Relaxed structures: RbInP

One point defect at a time was put into RbInP: P vacancy; In vacancy; F interstitial. The perfect cell has 36 atoms. Its lattice was held, and the atoms relaxed.

RbInP (C2/m), relaxed in r2SCAN+D3(BJ):
{"group": "C2/m", "cell": {"a": 11.308, "b": 4.169, "c": 8.395, "beta": 120.66}, "sites": [["In", "4i", 0.1467, 0.5, 0.0471], ["P", "4i", 0.2018, 0.5, 0.7723], ["Rb", "4i", 0.0719, 0, 0.3663]]}

A neutral P vacancy in RbInP (C2/m), 36-atom cell, relaxed in r2SCAN:
35
Lattice="1.3424 6.2984 7.3278 1.3424 -6.2984 7.3278 11.3743 0 0.0733" pbc="T T T"
In 7.147 0 0.417
Rb 4.893 -2.142 2.694
Rb 10.621 0 2.742
Rb 4.893 2.142 2.694
Rb 7.79 0 4.672
Rb 2.117 -2.211 4.766
Rb 2.117 2.211 4.766
P 4.589 0 5.631
P 4.623 -4.215 5.687
P 10.318 -2.095 5.721
P 10.318 2.095 5.721
P 4.623 4.215 5.687
In 11.253 -4.222 7.038
In 5.536 -2.094 6.986
In 11.251 0 7.032
In 5.536 2.094 6.986
In 11.253 4.222 7.038
In 8.491 -2.087 7.684
In 2.81 0 7.662
In 8.491 2.087 7.684
In 2.934 -4.363 7.832
In 2.934 4.363 7.832
P 9.401 -4.192 9.013
P 3.755 -2.071 8.977
P 9.433 0 9.005
P 3.755 2.071 8.977
P 9.401 4.192 9.013
Rb 11.952 -2.124 10.016
Rb 6.266 0 10.047
Rb 11.952 2.124 10.016
Rb 9.159 -2.113 11.998
Rb 3.441 0 12.003
Rb 9.159 2.113 11.998
P 11.592 0 13.06
In 6.855 0 14.331

A neutral P vacancy in RbInP (C2/m), 36-atom cell, relaxed in PBEsol:
35
Lattice="1.3238 6.2405 7.2073 1.3238 -6.2405 7.2073 11.2614 0 0.064" pbc="T T T"
In 7.073 0 0.404
Rb 4.851 -2.115 2.64
Rb 4.851 2.115 2.64
Rb 10.515 0 2.69
Rb 7.706 0 4.616
Rb 2.091 -2.184 4.709
Rb 2.091 2.184 4.709
P 4.537 0 5.521
P 4.565 -4.178 5.551
P 10.21 -2.078 5.596
P 10.21 2.078 5.596
P 4.565 4.178 5.551
In 11.142 -4.189 6.915
In 5.474 -2.085 6.867
In 11.137 0 6.912
In 5.474 2.085 6.867
In 11.142 4.189 6.915
In 2.778 0 7.548
In 8.401 -2.072 7.559
In 8.401 2.072 7.559
In 2.898 -4.346 7.694
In 2.898 4.346 7.694
P 9.312 -4.156 8.891
P 3.708 -2.072 8.854
P 9.337 0 8.883
P 3.708 2.072 8.854
P 9.312 4.156 8.891
Rb 11.827 -2.105 9.834
Rb 11.827 2.105 9.834
Rb 6.192 0 9.852
Rb 9.056 -2.094 11.807
Rb 3.393 0 11.802
Rb 9.056 2.094 11.807
P 11.464 0 12.807
In 6.781 0 14.085

A neutral P vacancy in RbInP (C2/m), 36-atom cell, relaxed in r2SCAN+D3(BJ):
35
Lattice="1.331 6.2531 7.2294 1.331 -6.2531 7.2294 11.3082 0 0.0668" pbc="T T T"
In 7.099 0 0.41
Rb 4.87 -2.123 2.67
Rb 10.572 0 2.723
Rb 4.87 2.123 2.67
Rb 7.738 0 4.594
Rb 2.095 -2.19 4.672
Rb 2.095 2.19 4.672
P 4.555 0 5.534
P 4.585 -4.186 5.591
P 10.253 -2.082 5.623
P 10.253 2.082 5.623
P 4.585 4.186 5.591
In 11.195 -4.194 6.94
In 5.503 -2.08 6.887
In 11.186 0 6.932
In 5.503 2.08 6.887
In 11.195 4.194 6.94
In 8.434 -2.074 7.581
In 2.784 0 7.559
In 8.434 2.074 7.581
In 2.909 -4.341 7.73
In 2.909 4.341 7.73
P 9.35 -4.163 8.91
P 3.73 -2.059 8.874
P 9.378 0 8.901
P 3.73 2.059 8.874
P 9.35 4.163 8.91
Rb 11.884 -2.107 9.898
Rb 6.231 0 9.922
Rb 11.884 2.107 9.898
Rb 9.09 -2.096 11.821
Rb 3.407 0 11.819
Rb 9.09 2.096 11.821
P 11.518 0 12.862
In 6.806 0 14.142

A neutral In vacancy in RbInP (C2/m), 36-atom cell, spin-polarized, relaxed in r2SCAN:
35
Lattice="1.3424 6.2984 7.3278 1.3424 -6.2984 7.3278 11.3743 0 0.0733" pbc="T T T"
In 7.162 0 0.366
P 2.401 0 1.65
Rb 4.932 -2.106 2.736
Rb 10.593 0 2.74
Rb 4.932 2.106 2.736
Rb 2.056 -2.046 4.705
Rb 7.908 0 4.717
Rb 2.056 2.046 4.705
P 4.592 -4.197 5.705
P 10.298 -2.151 5.711
P 4.71 0 5.715
P 10.298 2.151 5.711
P 4.592 4.197 5.705
In 11.174 -4.182 6.997
In 5.666 -2.17 7.021
In 5.666 2.17 7.021
In 11.174 4.182 6.997
In 2.774 -4.233 7.642
In 2.774 4.233 7.642
In 8.665 -1.986 7.734
In 8.665 1.986 7.734
In 3.244 0 7.782
P 9.407 -4.211 9.007
P 3.728 -2.155 9.001
P 3.728 2.155 9.001
P 9.407 4.211 9.007
P 9.203 0 9.248
Rb 11.84 -2 9.903
Rb 11.84 2 9.903
Rb 6.159 0 10.151
Rb 9.128 -2.088 12.012
Rb 3.388 0 11.988
Rb 9.128 2.088 12.012
P 11.648 0 13.051
In 6.88 0 14.319

A neutral In vacancy in RbInP (C2/m), 36-atom cell, spin-polarized, relaxed in PBEsol:
35
Lattice="1.3238 6.2405 7.2073 1.3238 -6.2405 7.2073 11.2614 0 0.064" pbc="T T T"
In 7.089 0 0.351
P 2.383 0 1.647
Rb 4.887 -2.081 2.673
Rb 10.489 0 2.667
Rb 4.887 2.081 2.673
Rb 2.033 -2.029 4.636
Rb 7.818 0 4.633
Rb 2.033 2.029 4.636
P 4.539 -4.153 5.58
P 10.195 -2.106 5.592
P 4.658 0 5.595
P 10.195 2.106 5.592
P 4.539 4.153 5.58
In 11.063 -4.138 6.87
In 5.599 -2.142 6.908
In 5.599 2.142 6.908
In 11.063 4.138 6.87
In 2.74 -4.191 7.519
In 2.74 4.191 7.519
In 8.568 -1.963 7.608
In 3.17 0 7.648
In 8.568 1.963 7.608
P 9.313 -4.171 8.877
P 3.692 -2.139 8.881
P 3.692 2.139 8.881
P 9.313 4.171 8.877
P 9.115 0 9.132
Rb 11.721 -1.982 9.721
Rb 11.721 1.982 9.721
Rb 6.091 0 9.964
Rb 9.027 -2.077 11.829
Rb 3.347 0 11.802
Rb 9.027 2.077 11.829
P 11.52 0 12.798
In 6.802 0 14.073

A neutral In vacancy in RbInP (C2/m), 36-atom cell, spin-polarized, relaxed in r2SCAN+D3(BJ):
35
Lattice="1.331 6.2531 7.2294 1.331 -6.2531 7.2294 11.3082 0 0.0668" pbc="T T T"
In 7.117 0 0.358
P 2.393 0 1.644
Rb 4.909 -2.091 2.707
Rb 10.541 0 2.718
Rb 4.909 2.091 2.707
Rb 2.041 -2.03 4.621
Rb 7.845 0 4.628
Rb 2.041 2.03 4.621
P 4.56 -4.164 5.607
P 10.247 -2.113 5.623
P 4.674 0 5.618
P 10.247 2.113 5.623
P 4.56 4.164 5.607
In 11.115 -4.148 6.897
In 5.627 -2.149 6.926
In 5.627 2.149 6.926
In 11.115 4.148 6.897
In 2.75 -4.202 7.541
In 2.75 4.202 7.541
In 8.605 -1.967 7.631
In 8.605 1.967 7.631
In 3.181 0 7.665
P 9.352 -4.18 8.9
P 3.701 -2.139 8.895
P 3.701 2.139 8.895
P 9.352 4.18 8.9
P 9.152 0 9.147
Rb 11.774 -1.982 9.781
Rb 11.774 1.982 9.781
Rb 6.118 0 10.011
Rb 9.067 -2.088 11.844
Rb 3.358 0 11.81
Rb 9.067 2.088 11.844
P 11.571 0 12.851
In 6.84 0 14.12

A neutral F interstitial in RbInP (C2/m), 36-atom cell, relaxed in r2SCAN:
37
Lattice="1.3424 6.2984 7.3278 1.3424 -6.2984 7.3278 11.3743 0 0.0733" pbc="T T T"
In 7.131 -0.023 0.512
P 2.354 -0.007 1.7
Rb 10.529 0.029 2.728
Rb 4.875 -2.131 2.798
Rb 4.839 2.099 2.77
Rb 2.083 -1.979 4.686
Rb 7.778 0.022 4.737
Rb 2.084 2.099 4.732
P 4.652 -4.199 5.805
P 4.628 -0.001 5.754
P 10.294 2.099 5.811
P 4.628 4.2 5.754
P 10.212 -2.025 5.881
In 11.257 -4.199 6.893
In 5.557 2.099 7.044
In 5.531 -2.084 7.093
In 11.194 0.031 7.151
In 11.194 4.168 7.151
In 2.795 -4.199 7.716
In 2.807 0.019 7.727
In 2.807 4.18 7.727
In 8.473 -2.076 7.84
In 8.469 2.099 7.782
P 3.696 -2.093 9.028
P 3.788 2.099 8.98
P 9.349 -4.199 9.078
P 9.387 0.034 9.137
P 9.387 4.165 9.137
Rb 11.871 -2.129 10.056
Rb 6.217 0.031 10.126
Rb 11.992 2.099 10.174
Rb 3.425 -0.12 12.013
Rb 9.121 -2.121 12.065
F 2.268 2.099 12.079
Rb 9.178 2.099 12.124
P 11.555 -0.075 13.209
In 6.873 -0.016 14.421

A neutral F interstitial in RbInP (C2/m), 36-atom cell, relaxed in PBEsol:
37
Lattice="1.3238 6.2405 7.2073 1.3238 -6.2405 7.2073 11.2614 0 0.064" pbc="T T T"
In 7.053 -0.025 0.497
P 2.335 -0.003 1.704
Rb 4.828 -2.108 2.738
Rb 10.432 0.029 2.67
Rb 4.801 2.08 2.711
Rb 2.055 -1.962 4.627
Rb 7.694 0.02 4.665
Rb 2.061 2.08 4.667
P 4.576 -0.003 5.63
P 4.576 4.163 5.63
P 4.592 -4.16 5.677
P 10.102 -2.008 5.745
P 10.188 2.08 5.681
In 11.132 -4.16 6.797
In 5.497 2.08 6.922
In 5.473 -2.069 6.975
In 11.079 0.026 7.024
In 11.079 4.134 7.024
In 2.753 -4.16 7.589
In 2.776 0.016 7.604
In 8.384 2.08 7.65
In 2.776 4.145 7.604
In 8.377 -2.055 7.704
P 9.261 -4.16 8.947
P 3.659 -2.077 8.911
P 3.751 2.08 8.861
P 9.291 0.032 9.009
P 9.291 4.128 9.009
Rb 11.755 -2.109 9.877
Rb 6.152 0.028 9.945
Rb 11.852 2.08 9.968
Rb 3.379 -0.118 11.834
F 2.234 2.08 11.841
Rb 9.017 -2.1 11.872
Rb 9.07 2.08 11.937
P 11.426 -0.072 12.953
In 6.797 -0.011 14.182

A neutral F interstitial in RbInP (C2/m), 36-atom cell, relaxed in r2SCAN+D3(BJ):
37
Lattice="1.331 6.2531 7.2294 1.331 -6.2531 7.2294 11.3082 0 0.0668" pbc="T T T"
In 7.083 -0.026 0.5
P 2.343 -0.006 1.694
Rb 10.475 0.026 2.711
Rb 4.816 2.084 2.742
Rb 4.853 -2.116 2.773
Rb 2.066 -1.95 4.611
Rb 2.063 2.084 4.648
Rb 7.722 0.023 4.655
P 4.613 -4.169 5.704
P 4.593 0.002 5.656
P 10.228 2.084 5.705
P 4.593 4.167 5.656
P 10.148 -2.01 5.774
In 11.185 -4.169 6.805
In 5.528 2.084 6.95
In 5.497 -2.068 6.991
In 11.133 0.03 7.047
In 11.133 4.138 7.047
In 2.767 -4.169 7.614
In 2.781 0.023 7.628
In 2.781 4.146 7.628
In 8.414 -2.058 7.729
In 8.413 2.084 7.674
P 3.674 -2.079 8.923
P 3.767 2.084 8.886
P 9.294 -4.169 8.966
P 9.334 0.033 9.028
P 9.334 4.136 9.028
Rb 11.806 -2.11 9.941
Rb 6.184 0.032 10.002
Rb 11.912 2.084 10.038
Rb 3.397 -0.134 11.84
Rb 9.053 -2.108 11.885
F 2.266 2.084 11.921
Rb 9.11 2.084 11.947
P 11.479 -0.074 13.003
In 6.828 -0.016 14.221
